Relaxed crystal structures

TiTaVO6 (P42nm), relaxed in r2SCAN:
{"group": "P4_2nm", "cell": {"a": 4.652, "c": 9.002}, "sites": [["V", "2a", 0, 0, 0], ["Ti", "2a", 0, 0, 0.3299], ["Ta", "2a", 0, 0, 0.6684], ["O", "4c", 0.3046, 0.3046, -0.0008], ["O", "4c", 0.2985, 0.2985, 0.3308], ["O", "4c", 0.3023, 0.3023, 0.6702]]}

TiNbVO6 (Pc), relaxed in r2SCAN:
{"group": "Pn", "cell": {"a": 4.655, "b": 4.666, "c": 8.992, "beta": 90.57}, "sites": [["V", "2a", 0, 0.2449, 0], ["Ti", "2a", 0.5015, 0.7776, 0.8307], ["Nb", "2a", 0.4977, 0.7227, 0.1686], ["O", "2a", 0.3019, 0.5562, 0.9975], ["O", "2a", 0.6953, 0.9454, 0.9987], ["O", "2a", 0.2008, 0.0481, 0.8286], ["O", "2a", 0.7975, 0.4477, 0.833], ["O", "2a", 0.1982, 0.0552, 0.168], ["O", "2a", 0.8036, 0.4459, 0.17]]}

TiVO4 (Aem2), relaxed in r2SCAN:
{"group": "Aem2", "cell": {"a": 6.042, "b": 5.871, "c": 7.772}, "sites": [["Ti", "4c", 0.3285, 0.25, 0], ["V", "4a", 0, 0, 0.2236], ["O", "4a", 0, 0, 0.0045], ["O", "4b", 0.5, 0, 0.4969], ["O", "4c", 0.1988, 0.25, 0.776], ["O", "4c", 0.2181, 0.25, 0.2263]]}

Ti2Ta3V3O16 (P-1), relaxed in r2SCAN:
{"group": "P-1", "cell": {"a": 9.325, "b": 4.664, "c": 6.007, "alpha": 89.97, "beta": 89.91, "gamma": 89.84}, "sites": [["Ti", "1a", 0, 0, 0], ["Ti", "1b", 0, 0, 0.5], ["V", "1d", 0.5, 0, 0], ["Ta", "1f", 0.5, 0, 0.5], ["V", "2i", 0.2483, 0.5018, 0.2488], ["Ta", "2i", 0.2463, 0.4997, 0.7562], ["O", "2i", 0.1477, 0.2991, 0.9949], ["O", "2i", 0.1478, 0.3033, 0.505], ["O", "2i", 0.6521, 0.297, 0.0064], ["O", "2i", 0.6525, 0.2969, 0.4941], ["O", "2i", 0.3997, 0.201, 0.255], ["O", "2i", 0.0971, 0.8103, 0.2493], ["O", "2i", 0.4006, 0.2051, 0.7445], ["O", "2i", 0.0963, 0.806, 0.7501]]}

Ti2Ta3V3O16 (P1), relaxed in r2SCAN:
{"group": "P1", "cell": {"a": 9.324, "b": 4.665, "c": 6.023, "alpha": 89.98, "beta": 89.89, "gamma": 90.03}, "sites": [["Ti", "1a", 0.002, 0.975, 0.005], ["Ti", "1a", 0.9866, -0.0029, 0.5049], ["V", "1a", 0.4941, -0.0148, -0.0164], ["Ta", "1a", 0.4946, -0.0131, 0.4836], ["V", "1a", 0.2445, 0.4831, 0.2326], ["V", "1a", 0.7441, 0.4886, 0.7355], ["Ta", "1a", 0.2399, 0.486, 0.7382], ["Ta", "1a", 0.7488, 0.4865, 0.2263], ["O", "1a", 0.1423, 0.2834, 0.977], ["O", "1a", 0.8462, 0.6885, -0.0116], ["O", "1a", 0.1423, 0.2886, 0.488], ["O", "1a", 0.8461, 0.6846, 0.4778], ["O", "1a", 0.646, 0.284, -0.0096], ["O", "1a", 0.3428, 0.686, 0.9771], ["O", "1a", 0.6463, 0.2853, 0.4777], ["O", "1a", 0.3423, 0.688, 0.4897], ["O", "1a", 0.3941, 0.1848, 0.2384], ["O", "1a", 0.5946, 0.7869, 0.7286], ["O", "1a", 0.0936, 0.7907, 0.2287], ["O", "1a", 0.8946, 0.1807, 0.7299], ["O", "1a", 0.3945, 0.19, 0.7277], ["O", "1a", 0.594, 0.7815, 0.2397], ["O", "1a", 0.0902, 0.7921, 0.7361], ["O", "1a", 0.8985, 0.1804, 0.236]]}

SrGdTiVO6 (P21), relaxed in r2SCAN:
{"group": "P2_1", "cell": {"a": 5.505, "b": 5.448, "c": 7.764, "beta": 90.06}, "sites": [["Ti", "2a", 0.2542, 0.008, 0.0009], ["V", "2a", 0.2547, 0.0096, 0.499], ["Gd", "2a", 0.7994, 0.9991, 0.2599], ["Sr", "2a", 0.7243, 0.014, 0.7449], ["O", "2a", 0.2286, 0.0688, 0.2434], ["O", "2a", 0.2618, 0.9203, 0.7576], ["O", "2a", 0.023, 0.7413, 0.0364], ["O", "2a", 0.4542, 0.3106, 0.9542], ["O", "2a", 0.0234, 0.7387, 0.4657], ["O", "2a", 0.4578, 0.3044, 0.5461]]}

NbVO4 (I41md), relaxed in r2SCAN:
{"group": "I4_1md", "cell": {"a": 6.626, "c": 6.024}, "sites": [["Nb", "4a", 0, 0, 0], ["V", "4a", 0, 0, 0.4869], ["O", "8b", 0, 0.2969, 0.4799], ["O", "8b", 0, 0.3014, 0.9877]]}

AlNb4V3O16 (Pmm2), relaxed in r2SCAN+U:
{"group": "Pmm2", "cell": {"a": 6.578, "b": 6.594, "c": 6.03}, "sites": [["Nb", "1a", 0, 0, 0], ["Nb", "1b", 0, 0.5, 0.2576], ["Nb", "1d", 0.5, 0.5, 0.4979], ["Nb", "1c", 0.5, 0, 0.7453], ["Al", "1a", 0, 0, 0.4905], ["V", "1b", 0, 0.5, 0.7394], ["V", "1d", 0.5, 0.5, 0.9858], ["V", "1c", 0.5, 0, 0.237], ["O", "2g", 0, 0.2916, 0.478], ["O", "2h", 0.5, 0.2, 0.9777], ["O", "2f", 0.2979, 0.5, 0.7287], ["O", "2e", 0.1951, 0, 0.2396], ["O", "2g", 0, 0.3014, 0.9897], ["O", "2h", 0.5, 0.1987, 0.4874], ["O", "2f", 0.3024, 0.5, 0.2375], ["O", "2e", 0.1939, 0, 0.7274]]}

TiTaVO6 (P-421m), relaxed in r2SCAN:
{"group": "P-42_1m", "cell": {"a": 4.65, "c": 9.005}, "sites": [["Ti", "2c", 0, 0.5, 0.0862], ["Ta", "2c", 0, 0.5, 0.7453], ["V", "2c", 0, 0.5, 0.4173], ["O", "4e", 0.1966, 0.6966, 0.919], ["O", "4e", 0.1977, 0.6977, 0.2432], ["O", "4e", 0.2013, 0.7013, 0.5876]]}

TiNbVO6 (P21), relaxed in r2SCAN:
{"group": "P2_1", "cell": {"a": 4.654, "b": 4.658, "c": 8.981, "beta": 89.95}, "sites": [["V", "2a", 0.2519, 0.003, 0.0825], ["Ti", "2a", 0.2511, 0.0214, 0.415], ["Nb", "2a", 0.2525, 1.0116, 0.7568], ["O", "2a", 0.5491, 0.2995, 0.0868], ["O", "2a", 0.9547, 0.7041, 0.0864], ["O", "2a", 0.5526, 0.3048, 0.4191], ["O", "2a", 0.9458, 0.6962, 0.4197], ["O", "2a", 0.5527, 0.3046, 0.7443], ["O", "2a", 0.9476, 0.6983, 0.7447]]}

TiNbVO6 (C2/m), relaxed in r2SCAN:
{"group": "C2/m", "cell": {"a": 12.459, "b": 11.36, "c": 6.622, "beta": 107.45}, "sites": [["Ti", "4i", 0.1023, 0, 0.219], ["Ti", "4i", 0.1905, 0, 0.7931], ["Nb", "8j", 0.1021, 0.3318, 0.2273], ["V", "8j", 0.2019, 0.3362, 0.8106], ["O", "4i", 0.0546, 0, 0.8627], ["O", "8j", 0.0557, 0.3354, 0.8641], ["O", "4i", 0.1374, 0, 0.5093], ["O", "8j", 0.1394, 0.3366, 0.5128], ["O", "4i", 0.2534, 0, 0.1387], ["O", "8j", 0.2618, 0.3338, 0.1493], ["O", "4i", 0.3595, 0, 0.8008], ["O", "8j", 0.3664, 0.3344, 0.7954]]}

TiNbVO6 (Cm), relaxed in r2SCAN:
{"group": "Cm", "cell": {"a": 6.592, "b": 6.579, "c": 9.002, "beta": 90}, "sites": [["Ti", "2a", 0, 0, 0], ["Ti", "2a", 0.4932, 0, 0.1698], ["Nb", "2a", 0.4941, 0, 0.5284], ["Nb", "2a", 0.9916, 0, 0.3428], ["V", "2a", 0.5004, 0, 0.8538], ["V", "2a", 0.9993, 0, 0.6907], ["O", "2a", 0.1971, 0, 0.1869], ["O", "2a", 0.1978, 0, 0.5155], ["O", "2a", 0.2002, 0, 0.8556], ["O", "2a", 0.7983, 0, 0.8563], ["O", "2a", 0.7989, 0, 0.1859], ["O", "2a", 0.8013, 0, 0.5157], ["O", "4b", 0.0005, 0.2977, 0.6833], ["O", "4b", 0.4986, 0.2004, 0.0246], ["O", "4b", 0.4995, 0.196, 0.351]]}
